Relaxed point defects in Y6Ni16Si7 (Fm-3m)

Each is one defect in a periodic cell, named by the atoms that it adds and removes. Nearby atoms may have rearranged, and its site needn't be the most stable one. Unless it was free, the lattice is the bulk crystal's, which may come from another functional.

One interstitial H atom (HNi32Si14Y12), relaxed in r2SCAN with the lattice free:
59
Lattice="-5.8432 0 5.8432 5.8432 0 5.8432 0 11.6901 0" pbc="T T T"
Y -0.001 0.005 2.463
Si -0.001 2.93 2.92
Si -0.001 8.769 2.92
Y -0.001 5.85 3.353
Ni -2.014 3.839 3.823
Ni 2.012 3.839 3.823
Ni -2.014 7.861 3.823
Ni 2.012 7.861 3.823
Ni -1.418 1.425 4.42
Ni 1.416 1.425 4.42
Ni -1.418 10.274 4.42
Ni 1.416 10.274 4.42
Y -3.375 0.005 5.836
Si -0.001 0.005 5.836
Y 3.373 0.005 5.836
Si -2.917 2.93 5.836
Si 2.915 2.93 5.836
Y -0.001 3.369 5.836
Y -2.485 5.85 5.836
H -0.001 5.85 5.836
Y 2.482 5.85 5.836
Y -0.001 8.33 5.836
Si -2.917 8.769 5.836
Si 2.915 8.769 5.836
Ni -1.418 1.425 7.253
Ni 1.416 1.425 7.253
Ni -4.427 4.431 7.254
Ni 4.425 4.431 7.254
Ni -4.427 7.268 7.254
Ni 4.425 7.268 7.254
Ni -1.418 10.274 7.253
Ni 1.416 10.274 7.253
Ni -2.014 3.839 7.85
Ni 2.012 3.839 7.85
Ni -2.014 7.861 7.85
Ni 2.012 7.861 7.85
Ni -3.829 2.023 7.852
Ni 3.827 2.023 7.852
Ni -3.829 9.676 7.852
Ni 3.827 9.676 7.852
Y -0.001 5.85 8.32
Si -2.923 0.005 8.758
Si 2.921 0.005 8.758
Si -0.001 2.93 8.752
Si -2.923 5.85 8.758
Si 2.921 5.85 8.758
Si -0.001 8.769 8.752
Y -0.001 0.005 9.21
Ni -2.016 2.023 9.664
Ni 2.014 2.023 9.664
Ni -2.016 9.676 9.664
Ni 2.014 9.676 9.664
Ni -1.419 4.431 10.262
Ni 1.417 4.431 10.262
Ni -1.419 7.268 10.262
Ni 1.417 7.268 10.262
Y -0.001 2.475 11.68
Si -0.001 5.85 11.68
Y -0.001 9.224 11.68
